Relaxed structures: KRb2Cu3P2

In KRb2Cu3P2, a fraction x of the P atoms was replaced by As. Every composition used one cell of 8 atoms with 2 of these sites, and the atoms and the lattice relaxed.

KRb2Cu3P2 (R-3m), relaxed in HSE06 (our DFT code):
{"group": "R-3m", "cell": {"a": 5.986, "c": 20.068}, "sites": [["Cu", "9d", 0, 0.5, 0.5], ["K", "3a", 0, 0, 0], ["P", "6c", 0, 0, 0.2384], ["Rb", "6c", 0, 0, 0.4076]]}

KRb2Cu3P2 (R-3m), relaxed in N12 (VASP):
{"group": "R-3m", "cell": {"a": 5.82, "c": 20.049}, "sites": [["Cu", "9d", 0, 0.5, 0.5], ["K", "3a", 0, 0, 0], ["P", "6c", 0, 0, 0.2403], ["Rb", "6c", 0, 0, 0.4086]]}

KRb2Cu3P2 (R-3m), relaxed in LDA (GPAW):
{"group": "R-3m", "cell": {"a": 5.705, "c": 19.67}, "sites": [["Cu", "9d", 0, 0.5, 0.5], ["K", "3a", 0, 0, 0], ["P", "6c", 0, 0, 0.2415], ["Rb", "6c", 0, 0, 0.4088]]}

KRb2Cu3P2 (R-3m), relaxed in r2SCAN+D3(BJ)-ATM (our DFT code):
{"group": "R-3m", "cell": {"a": 5.837, "c": 19.976}, "sites": [["Cu", "9d", 0, 0.5, 0.5], ["K", "3a", 0, 0, 0], ["P", "6c", 0, 0, 0.2396], ["Rb", "6c", 0, 0, 0.4082]]}

KRb2Cu3P2 (R-3m), relaxed in HISS (our DFT code):
{"group": "R-3m", "cell": {"a": 5.962, "c": 20.055}, "sites": [["Cu", "9d", 0, 0.5, 0.5], ["K", "3a", 0, 0, 0], ["P", "6c", 0, 0, 0.2384], ["Rb", "6c", 0, 0, 0.4073]]}

KRb2Cu3AsP (R3m), relaxed in N12 (VASP):
{"group": "R3m", "cell": {"a": 5.877, "c": 20.324}, "sites": [["As", "3a", 0, 0, 0.7586], ["Cu", "9b", 0.1716, 0.3431, 0.835], ["K", "3a", 0, 0, 0.9963], ["P", "3a", 0, 0, 0.2427], ["Rb", "3a", 0, 0, 0.4088], ["Rb", "3a", 0, 0, 0.5886]]}

KRb2Cu3AsP (R3m), relaxed in LDA (GPAW):
{"group": "R3m", "cell": {"a": 5.749, "c": 19.913}, "sites": [["As", "3a", 0, 0, 0.7564], ["Cu", "9b", 0.1716, 0.3432, 0.8346], ["K", "3a", 0, 0, 0.9983], ["P", "3a", 0, 0, 0.2436], ["Rb", "3a", 0, 0, 0.409], ["Rb", "3a", 0, 0, 0.5889]]}

KRb2Cu3AsP (R3m), relaxed in r2SCAN+D3(BJ)-ATM (our DFT code):
{"group": "R3m", "cell": {"a": 5.886, "c": 20.228}, "sites": [["As", "3a", 0, 0, 0.7586], ["Cu", "9b", 0.1727, 0.3455, 0.8344], ["K", "3a", 0, 0, 0.9983], ["P", "3a", 0, 0, 0.242], ["Rb", "3a", 0, 0, 0.4084], ["Rb", "3a", 0, 0, 0.5896]]}

KRb2Cu3AsP (R3m), relaxed in HISS (our DFT code):
{"group": "R3m", "cell": {"a": 6.012, "c": 20.353}, "sites": [["As", "3a", 0, 0, 0.2401], ["Cu", "9b", 0.0096, 0.5048, 0.4987], ["K", "3a", 0, 0, 0.0015], ["P", "3a", 0, 0, 0.7597], ["Rb", "3a", 0, 0, 0.4096], ["Rb", "3a", 0, 0, 0.5931]]}

KRb2Cu3As2 (R-3m), relaxed in HSE06 (our DFT code):
{"group": "R-3m", "cell": {"a": 6.068, "c": 20.71}, "sites": [["As", "6c", 0, 0, 0.2424], ["Cu", "9d", 0, 0.5, 0.5], ["K", "3a", 0, 0, 0], ["Rb", "6c", 0, 0, 0.4095]]}

KRb2Cu3As2 (R-3m), relaxed in N12 (VASP):
{"group": "R-3m", "cell": {"a": 5.914, "c": 20.656}, "sites": [["As", "6c", 0, 0, 0.2439], ["Cu", "9d", 0, 0.5, 0.5], ["K", "3a", 0, 0, 0], ["Rb", "6c", 0, 0, 0.4113]]}

KRb2Cu3As2 (R-3m), relaxed in r2SCAN+D3(BJ)-ATM (our DFT code):
{"group": "R-3m", "cell": {"a": 5.916, "c": 20.534}, "sites": [["As", "6c", 0, 0, 0.2439], ["Cu", "9d", 0, 0.5, 0.5], ["K", "3a", 0, 0, 0], ["Rb", "6c", 0, 0, 0.4104]]}

KRb2Cu3As2 (R-3m), relaxed in HISS (our DFT code):
{"group": "R-3m", "cell": {"a": 6.047, "c": 20.694}, "sites": [["As", "6c", 0, 0, 0.2421], ["Cu", "9d", 0, 0.5, 0.5], ["K", "3a", 0, 0, 0], ["Rb", "6c", 0, 0, 0.4091]]}
